Relaxed structures: I4/mmm In(001) on P21/m Ta2Se3(10-1)

3 cells of In(001) on 1 of Ta2Se3(10-1), with [100] along [010]; the film is strained by +3.3% and −0.1% in the plane and −3.1% along its normal. The learned potential PET-MAD placed the film on the substrate, for up to three pairs of terminations. DFT then relaxed up to 6 Å on each side of the interface, with the rest of the substrate held and the rest of the film rigid, and the same atoms of each slab alone.

The interface (In15Se12Ta8), relaxed in r2SCAN+rVV10:
35
Lattice="3.415 0 0 0 9.912 0 0 0 34.56" pbc="T T F"
Se 2.565 6.409 6.742
Se 0.859 9.642 6.873
Se 0.859 3.419 7.168
Ta 2.567 1.585 7.69
Ta 2.563 8.292 8.457
Ta 0.856 5.808 8.567
Ta 0.857 2.616 9.706
Se 2.566 0.7 10.033
Se 0.856 7.702 10.242
Se 2.566 4.604 10.342
Se 0.856 2.51 12.679
Se 2.562 9.266 12.775
Se 0.857 6.334 13.059
Ta 2.564 4.46 13.426
Ta 2.558 1.269 14.431
Ta 0.854 8.656 14.562
Ta 0.85 5.47 15.481
Se 2.559 3.594 15.907
Se 2.562 7.404 16.199
Se 0.852 0.643 16.259
In 0.896 5.34 18.662
In 1.099 2.191 18.908
In 1.257 8.601 18.951
In 2.877 0.472 21.174
In 2.752 3.844 21.194
In 2.882 6.937 21.19
In 1.146 2.132 23.594
In 1.146 5.436 23.594
In 1.146 8.74 23.594
In 2.854 0.472 25.883
In 2.854 3.776 25.883
In 2.854 7.08 25.883
In 1.146 2.129 28.195
In 1.146 5.433 28.195
In 1.146 8.737 28.195

The strained slab of I4/mmm In(001) alone (In15), relaxed in r2SCAN+rVV10:
15
Lattice="3.415 0 0 0 9.912 0 0 0 22.4" pbc="T T F"
In 1.09 2.151 6.397
In 1.09 5.455 6.397
In 1.09 8.759 6.397
In 2.797 0.499 8.817
In 2.797 3.803 8.817
In 2.797 7.107 8.817
In 1.09 2.152 11.199
In 1.09 5.456 11.199
In 1.09 8.76 11.199
In 2.798 0.492 13.488
In 2.798 3.796 13.488
In 2.798 7.1 13.488
In 1.091 2.149 15.8
In 1.091 5.453 15.8
In 1.091 8.757 15.8
